Relaxed structures: amorphous SiO2/HfO2 with an oxide layer of 75% Cs and 25% Al

Each slab has the added oxide between SiO2 below and HfO2 above. Learned potentials melted, quenched and relaxed it. DFT then relaxed only its middle, for up to 12 steps.

A slab (Al2Cs6Hf24O102Si24), relaxed in r2SCAN:
158
Lattice="10.5 0 0 0 10.5 0 0 0 30" pbc="T T F"
O 4.016 4.548 5.346
O 9.2 5.596 5.418
O 5.059 8.904 5.426
O 1.372 5.433 5.465
O 3.246 7.139 5.525
O 6.581 5.103 5.552
O 7.426 7.683 5.591
O 5.934 2.507 5.709
O 7.062 10.428 5.664
O 8.515 2.015 5.813
O 2.529 9.743 5.804
Si 2.9 5.617 5.933
O 0.161 3.307 5.986
Si 5.436 4.038 6.017
Si 7.759 6.128 6
O 0.315 0.647 6.115
Si 0.003 4.905 6.139
Si 3.629 8.592 6.097
Si 6.535 8.962 6.093
Si 7.073 1.446 6.243
Si 9.963 1.967 6.515
Si 1.467 10.311 6.889
O 5.168 4.098 7.632
O 2.956 5.472 7.558
O 7.894 6.068 7.611
O 0.84 8.974 7.607
O 10.377 5.223 7.738
O 3.792 8.636 7.733
O 6.391 8.9 7.732
O 7.075 1.338 7.862
O 2.117 0.875 7.962
O 9.82 1.981 8.135
O 5.305 6.587 8.092
O 8.938 9.954 8.187
O 4.625 1.343 8.441
Si 4.356 5.309 8.357
Si 5.158 8.145 8.474
Si 8.588 0.992 8.594
Si 9.157 5.873 8.591
Si 10.112 8.947 8.785
O 9.635 7.411 8.974
Si 3.2 0.824 9.155
O 6.972 3.22 9.251
Si 5.74 2.107 9.472
O 8.799 4.981 9.921
O 3.976 5.195 9.9
O 3.372 9.89 9.886
O 8.876 1.272 10.144
O 5.295 8.293 10.06
O 10.342 9.674 10.275
O 6.426 0.955 10.432
O 2.445 1.573 10.403
Si 7.532 4.093 10.493
O 4.852 2.943 10.569
O 6.376 5.079 11.037
Si 4.118 8.945 10.965
Si 4.812 4.497 11.144
Si 9.746 0.397 11.208
O 3.235 7.753 11.582
O 7.806 2.994 11.711
Si 2.062 0.809 11.822
Si 7.232 1.422 11.793
Cs 1.274 4.474 11.798
O 0.449 1.243 11.937
O 0.545 7.351 11.952
O 4.817 9.802 12.136
O 1.911 9.753 12.212
O 8.454 0.365 12.274
O 4.181 4.719 12.547
Si 1.817 8.09 12.467
O 3.242 1.333 12.849
O 6.077 1.427 12.953
Si 4.678 0.529 13.223
O 2.177 7.839 14.03
Cs 5.12 7.435 14.073
O 4.736 0.007 14.69
Cs 5.343 3.803 14.845
O 1.809 5.227 15.315
Cs 9.33 5.265 15.298
Al 1.931 6.96 15.545
Cs 1.945 0.145 15.596
Cs 7.447 0.091 15.67
Al 1.865 3.82 16.298
O 0.362 2.897 16.37
O 3.336 2.862 16.4
O 0.472 7.518 16.393
O 3.347 7.402 16.481
O 5.516 1.445 18.094
O 8.8 1.455 18.101
O 1.857 4.15 18.088
O 5.58 6.69 18.138
O 8.762 6.706 18.115
O 5.532 9.201 18.121
O 8.814 9.222 18.111
O 5.508 3.929 18.207
O 8.791 3.959 18.2
Hf 0.005 7.998 18.235
O 1.897 1.488 18.253
Hf 0.07 2.604 18.344
Hf 3.84 7.964 18.262
O 1.916 9.027 18.28
Hf 3.749 2.58 18.352
Hf 7.154 2.622 18.673
Hf 7.164 7.848 18.669
O 0.343 6.411 19.476
O 3.491 6.395 19.516
Hf 1.905 0.014 19.692
Hf 5.398 0.035 19.698
Hf 8.927 0.049 19.709
Hf 5.391 5.295 19.65
Hf 8.939 5.306 19.657
Hf 1.91 5.176 19.765
O 0.108 1.14 19.88
O 3.704 1.127 19.868
O 7.156 1.176 20.06
O 0.141 3.902 20.114
O 3.659 3.886 20.1
O 7.174 6.407 20.07
O 0.067 9.133 20.124
O 3.755 9.128 20.132
O 7.159 3.924 20.198
O 7.168 9.146 20.199
O 1.909 5.044 21.817
O 5.411 5.045 21.816
O 8.909 5.044 21.815
O 1.908 10.296 21.828
O 5.411 10.295 21.826
O 8.907 10.296 21.831
O 1.909 2.515 22.015
O 5.406 2.516 22.016
O 8.907 2.517 22.017
O 1.909 7.77 22.02
O 5.407 7.769 22.02
O 8.909 7.769 22.021
Hf 0.159 3.63 22.297
Hf 3.658 3.629 22.3
Hf 7.157 3.631 22.298
Hf 0.159 8.883 22.313
Hf 3.659 8.882 22.31
Hf 7.158 8.883 22.311
Hf 1.908 1.046 23.41
Hf 5.408 1.044 23.409
Hf 8.907 1.048 23.412
Hf 1.908 6.291 23.402
Hf 5.407 6.292 23.402
Hf 8.908 6.29 23.402
O 0.158 2.192 23.827
O 3.656 2.19 23.831
O 7.156 2.192 23.828
O 0.158 4.996 23.772
O 3.659 4.995 23.773
O 7.161 4.997 23.773
O 0.158 7.436 23.831
O 3.657 7.436 23.832
O 7.156 7.436 23.831
O 0.159 10.25 23.787
O 3.662 10.248 23.784
O 7.156 10.249 23.787

A slab (Al2Cs6Hf24O102Si24), relaxed in r2SCAN:
158
Lattice="10.5 0 0 0 10.5 0 0 0 30" pbc="T T F"
O 4.233 2.712 5.226
O 6.726 3.791 5.156
O 1.91 1.123 5.615
O 9.252 4.657 5.652
Si 5.255 3.833 5.841
O 4.84 5.424 5.82
O 0.233 6.815 5.969
O 0.331 9.541 5.991
Si 3.357 1.663 6.142
Si 7.985 3.82 6.184
O 4.16 0.255 6.37
O 8.543 8.26 6.445
O 8.288 2.269 6.502
Si 10.364 5.351 6.607
Si 10.164 8.204 6.604
Si 1.011 0.326 6.717
O 1.026 4.237 6.75
O 6.202 9.382 6.844
O 4.175 7.852 6.976
Si 4.406 6.244 7.186
Si 4.647 9.438 7.223
O 10.489 1.35 7.422
O 2.946 2.609 7.423
O 5.408 3.419 7.438
Si 7.622 9.087 7.498
O 7.623 4.59 7.574
O 3.037 5.492 7.576
Si 8.918 1.454 7.741
Si 2.288 4.052 7.751
O 8.337 10.475 7.834
O 1.908 10.267 7.941
O 9.9 5.67 8.14
O 10.433 8.205 8.218
Si 6.268 4.406 8.427
O 5.475 5.844 8.394
O 4.267 9.809 8.764
O 7.386 8.302 8.883
O 8.599 2.178 9.138
Si 10.288 6.881 9.146
O 1.945 3.979 9.338
Si 2.786 10.189 9.268
O 6.553 3.716 9.851
O 1.098 6.41 9.927
O 2.67 1.06 10.153
O 2.285 8.95 10.18
O 9.231 7.172 10.316
Si 7.64 2.596 10.406
Si 7.955 8.158 10.384
Si 1.796 5.081 10.502
O 6.822 1.255 10.912
O 8.363 9.601 10.991
O 3.214 5.622 11.088
O 7 7.416 11.445
Si 2.284 0.941 11.746
O 8.373 3.188 11.7
O 0.977 4.458 11.761
O 4.521 7.803 11.819
Si 2.088 9.181 11.779
Si 7.45 0.103 11.912
O 0.959 10.411 11.896
Si 3.357 6.783 12.217
O 1.996 7.719 12.407
O 3.262 10.24 12.362
O 2.373 2.346 12.477
Si 5.96 8.052 12.542
O 6.284 9.658 12.568
Si 1.286 3.47 13.034
O 8.257 0.801 13.092
Al 8.796 2.471 13.291
Cs 9.452 6.378 13.43
O 10.497 2.703 13.507
Cs 5.278 2.983 13.531
O 3.652 6.093 13.617
O 6.082 7.348 13.955
O 2.048 4.224 14.222
O 7.985 3.131 14.673
Si 2.544 5.715 14.847
O 1.348 6.696 15.023
O 7.726 5.906 15.626
Hf 5.645 6.143 15.692
Cs 7.398 9.876 15.842
O 3.653 5.522 15.98
Cs 3.105 9.095 16.315
Cs 3.063 2.432 16.407
Hf 7.882 4.138 16.424
O 5.87 4.268 16.694
O 5.611 7.621 16.878
O 5.171 0.52 17.076
O 9.581 4.138 17.457
Cs 10.412 7.579 17.57
O 1.605 10.032 18.643
O 6.919 2.577 18.713
O 1.502 5.47 18.707
O 6.936 5.818 18.736
O 1.597 2.313 18.802
O 4.374 2.605 18.792
O 6.803 9.431 18.819
Hf 5.577 0.853 18.889
Hf 5.666 7.657 18.911
Hf 0.276 3.902 19.049
O 4.35 6.06 19.135
Hf 5.437 4.281 19.2
O 4.089 8.747 19.156
Al 0.477 0.758 19.357
O 9.768 2.086 19.54
O 9.584 10.142 19.452
O 9.116 7.552 20.11
Hf 2.644 9.509 20.246
O 4.043 0.632 20.311
O 9.224 4.404 20.283
Hf 2.644 5.791 20.281
Hf 8.132 9.335 20.337
Hf 2.956 2.4 20.352
Hf 8.067 2.556 20.368
Hf 8.045 5.995 20.424
O 3.991 4.162 20.655
O 7.037 0.755 20.756
O 6.685 4.166 20.839
O 1.877 7.649 20.77
O 6.593 7.604 20.813
O 1.46 0.752 20.887
O 1.467 4.086 20.861
O 2.696 2.432 22.491
O 7.946 2.435 22.49
O 2.693 5.922 22.492
O 7.945 5.925 22.492
O 2.692 9.423 22.488
O 7.941 9.428 22.486
O 0.167 2.426 22.684
O 5.418 2.425 22.691
O 0.166 5.925 22.688
O 5.416 5.923 22.691
O 0.165 9.426 22.679
O 5.413 9.421 22.684
Hf 1.279 0.676 22.97
Hf 6.527 0.673 22.972
Hf 1.282 4.176 22.974
Hf 6.533 4.175 22.978
Hf 1.279 7.675 22.971
Hf 6.528 7.673 22.974
Hf 3.943 2.422 24.078
Hf 9.194 2.424 24.074
Hf 3.942 5.92 24.079
Hf 9.194 5.925 24.077
Hf 3.941 9.419 24.075
Hf 9.193 9.425 24.07
O 2.645 0.676 24.444
O 7.897 0.678 24.444
O 2.645 7.672 24.447
O 7.897 7.679 24.445
O 5.086 0.667 24.497
O 10.338 0.673 24.495
O 2.649 4.175 24.452
O 5.091 4.171 24.504
O 7.9 4.178 24.453
O 10.341 4.173 24.498
O 5.087 7.672 24.502
O 10.338 7.678 24.496

A slab (Al2Cs6Hf24O102Si24), relaxed in r2SCAN:
158
Lattice="10.5 0 0 0 10.5 0 0 0 31" pbc="T T F"
O 2.177 1.953 5.495
O 4.917 3.121 5.757
O 10.025 1.533 5.913
O 7.594 2.522 6.009
O 1.139 9.95 6.015
O 7.888 10.375 6.142
Si 1.027 1.058 6.273
Si 3.613 2.255 6.268
O 4.228 0.771 6.442
O 7.317 7.693 6.539
Si 8.544 1.323 6.558
Si 6.32 3.353 6.594
O 6.665 4.953 6.601
O 0.892 7.412 6.753
O 9.104 5.886 6.875
O 3.289 8.769 6.893
O 0.946 4.78 7.096
Si 1.653 8.799 7.062
Si 7.343 9.203 7.142
Si 7.544 6.204 7.181
Si 0.102 6.146 7.403
Si 4.272 9.977 7.411
O 5.803 9.532 7.534
O 3.107 3.1 7.568
O 1.308 1.248 7.879
O 6.145 2.661 8.072
Si 2.081 4.221 8.103
O 8.712 1.345 8.202
O 8.376 9.32 8.422
O 3.034 5.487 8.459
O 1.35 9.315 8.604
O 3.615 0.023 8.796
O 7.179 6.339 8.76
Si 2.012 0.276 8.99
O 10.498 6.438 8.983
Si 8.544 0.18 9.326
O 5.314 4.545 9.491
Si 5.714 2.997 9.604
O 1.502 3.724 9.557
Si 4.05 5.49 9.701
O 4.7 6.945 9.797
Si 6.328 6.983 9.995
O 6.516 8.555 10.101
O 4.394 2.244 10.173
O 9.816 0.325 10.349
O 7.25 0.363 10.306
O 2.188 0.782 10.494
Si 10.094 6.358 10.555
O 6.873 2.82 10.668
O 8.853 5.312 10.709
Si 3.733 1.061 11.042
Si 1.785 4.361 11.037
O 3.29 5.02 11.053
Si 6.277 9.802 11.064
O 4.738 10.301 11.107
O 0.846 5.623 11.308
O 9.863 7.735 11.336
O 6.65 6.375 11.452
Si 9.786 0.924 11.893
O 9.085 2.389 11.914
Cs 2.461 8.213 11.893
Si 7.935 5.56 12.042
Si 7.501 2.736 12.17
O 1.678 3.346 12.261
O 0.735 0.952 12.592
O 3.385 1.427 12.579
O 6.578 9.42 12.589
O 7.311 4.239 12.707
O 8.921 10.479 12.831
Si 1.907 1.956 13.13
O 8.83 6.134 13.2
Al 9.774 7.616 13.195
O 6.819 1.866 13.303
Si 7.761 9.728 13.677
O 0.787 7.741 13.923
O 8.505 8.414 14.152
Cs 4.408 4.223 14.328
O 1.966 2.117 14.679
Cs 0.07 4.497 14.663
O 7.184 10.438 14.989
Al 7.086 1.706 15.12
Cs 3.969 10.34 15.36
O 8.55 2.359 15.827
Cs 0.147 9.945 15.797
O 5.555 2.142 15.851
Cs 7.219 8.108 16.79
O 3.47 3.928 17.279
O 0.196 3.912 17.389
O 6.932 3.879 17.56
Hf 5.328 2.506 17.818
Hf 8.832 2.661 17.799
O 7.107 1.308 17.948
O 3.519 1.354 17.914
O 0.136 1.423 17.953
Hf 1.839 2.71 18.082
O 1.921 6.776 18.527
O 9.271 7.014 18.514
O 5.404 6.553 18.649
Hf 3.521 5.378 18.733
Hf 0.054 5.461 18.756
O 8.858 4.368 19.128
O 5.348 9.664 19.069
O 8.891 9.781 19.149
O 1.85 9.755 19.155
O 1.863 4.302 19.333
Hf 6.825 4.912 19.265
O 5.034 4.049 19.361
Hf 3.626 0.247 19.715
Hf 0.106 0.317 19.737
Hf 7.122 0.326 19.738
O 5.366 1.622 19.872
O 1.86 1.764 19.927
O 8.835 1.785 19.867
Hf 1.87 7.902 20.285
Hf 5.385 7.886 20.284
Hf 8.927 7.941 20.292
O 0.159 6.309 20.588
O 3.594 6.295 20.569
O 7.198 6.411 20.571
O 3.626 8.863 20.703
O 7.116 8.915 20.671
O 0.142 8.915 20.757
O 7.078 3.765 21.184
O 0.096 3.649 21.477
O 3.636 1.06 21.645
O 3.602 3.611 21.562
O 0.057 1.107 21.666
O 7.126 1.169 21.682
Hf 5.326 2.641 21.805
Hf 8.872 2.66 21.82
Hf 1.844 2.696 21.88
O 1.853 7.126 22.291
O 5.354 7.125 22.285
O 8.867 7.122 22.29
Hf 0.124 5.588 22.489
Hf 3.624 5.591 22.488
Hf 7.129 5.589 22.487
O 1.873 4.603 22.986
O 5.374 4.605 22.985
O 8.873 4.599 22.995
O 1.857 9.696 22.967
O 5.363 9.698 22.956
O 8.857 9.692 22.97
Hf 0.103 0.295 23.515
Hf 3.604 0.297 23.505
Hf 7.106 0.297 23.516
O 1.863 1.633 23.67
O 5.362 1.633 23.672
O 8.864 1.629 23.688
Hf 1.86 8.028 24.096
Hf 5.361 8.033 24.091
Hf 8.863 8.025 24.098
O 0.114 6.774 24.235
O 3.614 6.778 24.228
O 7.114 6.78 24.226
O 0.109 9.215 24.816
O 3.616 9.219 24.808
O 7.103 9.218 24.816

A slab (Al2Cs6Hf24O102Si24), relaxed in r2SCAN:
158
Lattice="10.5 0 0 0 10.5 0 0 0 30" pbc="T T F"
O 7.251 0.693 5.413
O 0.292 7.362 5.444
O 4.544 0.043 5.497
O 9.718 9.804 5.529
O 3.735 7.748 5.638
O 1.915 9.595 5.569
O 5.562 2.706 5.887
O 0.119 4.393 5.862
Si 0.486 8.895 6.013
Si 3.477 9.357 6.019
Si 8.717 0.44 6.145
Si 5.759 1.071 6.05
O 9.642 1.796 6.143
O 4.323 5.068 6.143
Si 0.344 5.976 6.34
Si 3.5 6.407 6.6
Si 5.507 4.121 6.759
O 1.92 6.02 6.818
Si 10.071 3.192 6.856
O 6.832 5.11 6.89
O 9.479 6.137 7.27
O 5.866 0.78 7.646
O 8.721 3.647 7.62
O 0.529 8.757 7.648
O 3.595 9.379 7.647
O 8.28 10.356 7.616
Si 8.234 5.179 7.757
O 4.152 6.838 8.027
O 6.113 8.684 8.033
O 0.654 3.058 8.072
O 5.189 3.599 8.267
Si 6.819 10.139 8.3
Si 4.563 8.34 8.451
O 0.574 0.648 8.643
O 2.851 1.704 8.787
Si 0.458 9.596 9.02
Si 1.292 1.998 9.095
O 8.029 5.536 9.33
O 9.613 9.237 9.841
O 5.313 1.656 9.935
Si 5.266 3.47 9.91
O 7.016 10.073 9.877
O 4.356 8.494 10.032
Cs 1.952 5.577 10.092
O 1.631 9.308 10.1
Si 3.73 1.611 10.161
O 5.101 5.186 10.242
O 1.088 2.522 10.603
O 3.745 3.219 10.629
O 6.676 3.409 10.861
Si 8.401 5.723 10.896
O 3.145 0.502 11.144
O 9.443 6.957 11.057
Si 9.598 8.542 11.3
Si 7.03 10.014 11.453
O 9.273 4.567 11.61
Si 4.397 8.556 11.639
Si 5.476 5.689 11.705
Si 1.851 9.9 11.677
O 7.071 6.055 11.785
O 7.477 0.952 11.99
O 8.208 9.033 12.031
Si 6.824 2.423 12.134
O 5.64 9.497 12.116
O 4.726 7.059 12.164
O 0.391 8.849 12.201
Al 1.405 2.312 12.317
O 2.978 8.863 12.36
O 1.225 0.595 12.634
O 5.405 2.155 12.88
O 4.97 4.717 12.917
Si 9.232 3.981 13.144
O 2.85 3.011 13.165
O 0.074 3.069 13.239
O 7.857 3.095 13.175
Si 4.407 3.282 13.468
O 9.11 5.062 14.336
Cs 1.22 6.799 14.295
Cs 9.308 0.519 14.399
Cs 6.966 7.349 14.514
O 4.713 3.305 15.081
O 8.088 2.936 15.835
Cs 1.652 3.186 15.86
Al 8.843 4.556 16.114
Hf 6.26 3.279 16.385
O 7.145 5.227 16.472
O 10.404 5.325 16.501
Cs 3.61 0.079 16.891
O 6.147 1.436 17.314
O 1.543 1.657 18.097
O 5.372 4.13 18.13
O 2.039 6.808 18.149
O 1.43 9.424 18.137
O 8.803 4.275 18.17
O 8.852 6.809 18.236
O 5.316 6.852 18.235
O 9.034 1.624 18.272
O 2.01 4.332 18.342
O 8.887 9.611 18.265
Hf 0.232 5.644 18.453
Hf 7.395 0.533 18.562
Hf 7.172 5.697 18.572
Hf 0.154 0.382 18.733
Hf 3.626 5.65 18.703
O 3.769 1.868 19.657
Hf 1.962 2.821 19.703
Hf 8.922 8.18 19.735
Hf 1.9 8.3 19.697
Hf 8.969 3.056 19.789
Hf 5.337 2.966 19.859
O 0.178 7.133 19.912
Hf 5.28 8.156 19.917
O 7.116 1.898 19.967
O 6.831 9.676 19.995
O 7.133 7.149 20.057
O 3.703 9.472 20.107
O 0.162 1.836 20.217
O 0.072 4.396 20.152
O 7.148 4.429 20.216
O 3.59 6.969 20.17
O 3.751 4.361 20.273
O 0.115 9.611 20.322
O 1.877 3.234 21.904
O 5.377 3.232 21.902
O 8.874 3.235 21.905
O 1.878 8.485 21.901
O 5.375 8.481 21.902
O 8.874 8.484 21.899
O 1.877 0.511 22.096
O 5.376 0.508 22.097
O 8.876 0.511 22.096
O 1.875 5.76 22.095
O 5.376 5.757 22.096
O 8.875 5.759 22.096
Hf 0.125 4.645 22.388
Hf 3.625 4.643 22.385
Hf 7.125 4.643 22.387
Hf 0.126 9.897 22.383
Hf 3.625 9.894 22.388
Hf 7.125 9.894 22.387
Hf 1.877 1.98 23.488
Hf 5.377 1.979 23.485
Hf 8.876 1.979 23.487
Hf 1.877 7.23 23.483
Hf 5.376 7.227 23.486
Hf 8.876 7.23 23.483
O 0.126 0.832 23.912
O 3.626 0.83 23.914
O 7.127 0.83 23.913
O 0.126 3.273 23.86
O 3.627 3.271 23.858
O 7.123 3.27 23.86
O 0.126 6.083 23.911
O 3.625 6.079 23.91
O 7.126 6.08 23.912
O 0.125 8.523 23.853
O 3.625 8.52 23.859
O 7.126 8.521 23.858

A slab (Al2Cs6Hf24O102Si24), relaxed in r2SCAN:
158
Lattice="10.5 0 0 0 10.5 0 0 0 30" pbc="T T F"
O 6.674 5.241 5.235
O 9.338 4.465 5.375
O 5.724 2.921 5.479
O 8.583 6.984 5.464
O 5.652 0.36 5.608
O 3.814 4.537 5.69
O 0.122 8.522 5.706
O 7.84 9.416 5.702
O 0.932 2.723 5.751
O 1.144 0.239 5.949
Si 5.435 4.437 5.933
Si 8.158 5.497 5.864
O 5.369 8.294 5.855
O 3.397 1.702 6.042
O 3.029 6.829 6.071
Si 9.041 8.372 6.12
Si 5.002 1.686 6.225
Si 0.051 3.935 6.329
Si 6.322 9.556 6.268
Si 1.845 1.586 6.452
O 1.177 5.092 6.551
O 2.973 9.179 6.596
Si 1.333 9.261 6.553
Si 2.759 5.348 6.652
Si 4.019 7.942 6.687
O 5.596 4.886 7.496
O 8.157 5.403 7.492
O 9.838 3.473 7.724
O 8.956 8.503 7.742
O 5.412 1.902 7.77
O 6.14 9.698 7.886
O 1.737 1.59 8.071
O 4.577 7.365 8.123
O 0.969 8.95 8.11
O 3.217 5.222 8.235
Si 8.679 4.283 8.542
Si 4.744 5.787 8.549
O 9.903 0.354 8.804
Si 9.995 9.21 8.755
O 7.448 3.324 9
Si 6.179 2.325 9.114
Si 0.736 1.182 9.258
Si 6.021 10.016 9.45
O 6.765 0.942 9.75
O 9.396 5.047 9.764
O 4.974 2.971 10.011
O 5.439 5.704 9.996
O 0.445 2.535 10.102
O 9.721 8.548 10.179
O 4.544 10.243 10.156
O 1.472 0.173 10.304
O 6.689 8.773 10.252
Si 9.329 5.213 11.362
Si 4.267 3.062 11.464
O 2.633 3.392 11.494
Si 6.122 5.475 11.47
Si 1.008 2.923 11.571
O 7.681 5.011 11.605
Si 4.363 0 11.767
Si 9.64 8.313 11.778
Si 6.617 8.493 11.85
Si 1.364 0.005 11.912
O 9.794 6.679 11.868
O 10.464 4.149 11.992
O 4.516 1.597 12.136
O 5.092 4.356 12.15
O 6.031 6.972 12.138
Cs 2.534 6.41 12.285
O 0.301 9.337 12.331
O 2.892 10.053 12.319
O 0.979 1.526 12.442
O 8.15 8.65 12.368
O 5.542 9.577 12.461
Cs 8.501 3.462 14.391
O 0.71 7.069 14.576
O 0.59 4.452 15.462
Cs 6.592 7.563 15.529
Cs 0.905 9.87 15.657
Cs 5.831 1.426 15.867
Cs 3.42 5.087 15.877
O 8.524 5.373 16.226
O 9.511 1.826 16.272
Hf 10.234 6.494 16.251
O 9.135 8.28 16.322
O 2.236 1.811 16.4
Hf 0.616 2.972 16.674
O 6.321 6.205 17.754
O 1.058 6.455 17.789
O 7.334 10.47 17.85
O 4.638 0.095 17.895
O 4.556 2.978 17.886
O 7.227 3.21 17.939
Hf 3.165 1.511 18.25
O 9.808 3.458 18.192
O 2.007 3.844 18.173
Hf 8.515 8.838 18.223
O 9.883 10.379 18.167
Hf 7.998 5.06 18.297
O 9.067 6.819 18.328
O 2.236 10.003 18.335
Hf 8.498 1.623 18.365
O 3.575 6.868 18.429
Al 2.71 5.326 18.979
Al 2.93 8.487 18.968
O 6.732 8.444 19.309
O 1.513 1.657 19.524
Hf 5.495 6.71 19.506
Hf 5.743 10.307 19.511
Hf 5.645 3.212 19.562
Hf 0.121 6.785 19.677
Hf 0.619 10.262 19.71
O 6.86 1.531 19.766
Hf 0.511 3.471 19.8
O 6.691 5.012 19.902
O 1.484 8.327 19.942
O 4.164 4.959 19.975
O 4.269 1.556 20.088
O 9.552 1.637 20.095
O 9.423 5.029 20.094
O 4.3 8.686 20.059
O 9.502 8.662 20.057
O 1.463 5.266 20.187
O 5.365 3.323 21.746
O 0.116 3.337 21.753
O 0.124 6.842 21.763
O 5.372 6.818 21.754
O 0.122 10.328 21.756
O 5.371 10.32 21.751
O 2.836 3.326 21.939
O 8.088 3.332 21.946
O 2.841 10.326 21.948
O 2.842 6.829 21.951
O 8.094 6.831 21.958
O 8.091 10.327 21.951
Hf 3.952 1.577 22.228
Hf 9.201 1.581 22.233
Hf 3.956 5.075 22.229
Hf 9.206 5.081 22.242
Hf 3.957 8.577 22.235
Hf 9.21 8.581 22.247
Hf 1.368 3.33 23.336
Hf 6.614 3.325 23.334
Hf 1.374 6.831 23.346
Hf 6.619 6.824 23.342
Hf 1.368 10.33 23.34
Hf 6.617 10.325 23.339
O 0.068 1.589 23.706
O 5.317 1.576 23.705
O 0.075 5.085 23.716
O 5.321 5.069 23.708
O 0.073 8.589 23.727
O 5.322 8.573 23.712
O 2.511 1.58 23.758
O 7.759 1.578 23.758
O 2.518 5.076 23.757
O 7.764 5.074 23.767
O 2.517 8.582 23.763
O 7.763 8.578 23.769

A slab (Al2Cs6Hf24O102Si24), relaxed in r2SCAN:
158
Lattice="10.5 0 0 0 10.5 0 0 0 30" pbc="T T F"
O 9.456 5.36 5.318
O 6.75 5.894 5.339
O 4.896 7.964 5.313
O 4.37 0.25 5.614
O 0.571 7.324 5.614
O 1.628 4.806 5.7
O 2.514 9.02 5.715
O 4.18 5.397 5.771
Si 5.356 6.507 5.933
Si 4.083 9.208 6.038
O 6.089 2.103 6.08
O 3.513 2.834 6.059
Si 8.049 5.33 6.144
Si 0.357 5.767 6.053
O 0.042 10.028 6.068
Si 1.043 8.726 6.274
Si 4.574 1.642 6.432
Si 3.06 4.377 6.372
O 7.927 3.803 6.653
O 8.487 1.21 6.849
Si 7.349 2.369 7.061
Si 9.803 0.37 7.272
O 8.207 6.273 7.465
O 5.62 6.753 7.515
O 4.476 9.098 7.619
O 0.142 5.611 7.674
O 1.114 8.47 7.867
O 4.504 1.344 8.037
O 0.369 1.413 7.976
O 2.906 4.525 7.996
O 9.441 9.755 8.4
Si 4.758 7.742 8.453
O 6.78 2.412 8.597
Si 9.351 6.058 8.579
O 3.315 7.041 8.619
Si 0.017 8.71 9.024
Si 2.657 5.628 9.197
Si 5.507 1.609 9.287
O 9.534 7.479 9.353
Si 0.521 1.819 9.514
O 5.938 0.134 9.755
O 0.843 3.359 9.78
O 9.233 5.04 9.823
O 1.167 5.807 9.778
O 5.621 8.005 9.797
O 9.589 1.432 10.18
O 1.697 1.034 10.323
O 0.943 9.009 10.319
O 4.913 2.37 10.609
Si 0.142 4.566 10.642
O 3.411 5.303 10.648
Si 5.429 9.394 10.645
O 3.785 9.412 10.811
Cs 6.555 5.118 11.239
Si 2.29 8.914 11.266
Si 9.357 1.964 11.697
O 9.563 3.567 11.705
O 2.301 7.436 11.836
Si 2.48 5.816 11.937
O 6.447 9.403 11.906
Si 1.703 0.987 11.953
O 0.991 5.084 12.011
O 7.956 1.333 12.18
Si 4.551 2.246 12.255
O 0.207 1.371 12.51
O 2.937 1.892 12.455
O 1.912 9.954 12.463
O 5.422 1.003 12.844
Si 6.877 0.24 12.879
Cs 9.425 8.06 12.884
O 4.852 3.564 13.062
O 3.198 5.615 13.339
O 7.525 10.171 14.18
O 6.657 5.407 14.26
Cs 0.706 3.518 14.39
Hf 4.498 4.929 14.697
Si 7.227 4.547 15.474
O 8.715 3.963 15.61
O 5.942 3.525 15.823
O 4.676 6.571 15.837
O 3.051 4.314 15.954
O 0.18 5.849 16.334
Cs 7.161 8.299 16.303
O 7.214 5.304 16.976
Cs 3.592 10.245 17.004
Cs 9.697 0.902 17.071
Hf 1.767 5.223 17.182
Hf 9.215 5.005 17.517
Al 4.388 6.67 17.532
O 0.446 3.689 17.813
O 2.649 6.97 17.839
Hf 6.141 3.582 17.892
O 9.035 6.961 18.113
O 4.946 2.077 18.216
O 4.814 5.122 18.34
O 8.003 2.865 18.395
O 5.147 7.855 18.521
O 1.518 1.421 18.935
O 0.819 8.96 19.084
O 1.517 5.291 19.264
O 8.493 5.021 19.56
O 5.218 10.281 19.622
Hf 1.372 3.288 19.701
Hf 1.669 7.287 19.793
Hf 8.475 7.052 19.962
O 7.779 8.962 19.976
Hf 4.933 1.645 20.139
O 6.138 3.558 20.16
Hf 1.467 10.426 20.247
O 3.419 3.499 20.264
Hf 4.982 8.506 20.335
Hf 8.28 3.26 20.392
Hf 4.691 5.004 20.368
O 2.977 8.864 20.37
O 10 0.499 20.734
O 10.211 3.15 20.695
Al 8.34 10.399 20.694
O 7.104 1.252 20.787
O 3.419 6.497 20.807
O 6.437 6.606 20.781
O 10.299 6.922 20.799
O 3.172 1.022 20.91
O 1.442 5.005 22.458
O 4.948 5.005 22.46
O 8.442 5.002 22.462
O 1.442 10.254 22.458
O 4.952 10.254 22.459
O 8.442 10.253 22.462
O 1.441 2.278 22.651
O 4.944 2.28 22.653
O 8.441 2.277 22.659
O 1.443 7.529 22.65
O 4.946 7.529 22.654
O 8.444 7.528 22.656
Hf 3.193 1.165 22.942
Hf 6.692 1.162 22.947
Hf 10.191 1.163 22.945
Hf 3.194 6.415 22.942
Hf 6.694 6.412 22.946
Hf 10.192 6.414 22.944
Hf 1.443 3.749 24.04
Hf 4.944 3.749 24.042
Hf 8.442 3.748 24.045
Hf 1.445 8.999 24.041
Hf 4.947 8.999 24.043
Hf 8.445 8.998 24.045
O 3.192 5.041 24.412
O 6.692 5.039 24.419
O 10.191 5.041 24.416
O 3.195 10.291 24.411
O 6.694 10.289 24.421
O 10.193 10.291 24.417
O 3.191 2.601 24.466
O 6.69 2.598 24.473
O 10.194 2.6 24.47
O 6.695 7.848 24.472
O 3.194 7.851 24.467
O 10.196 7.851 24.468
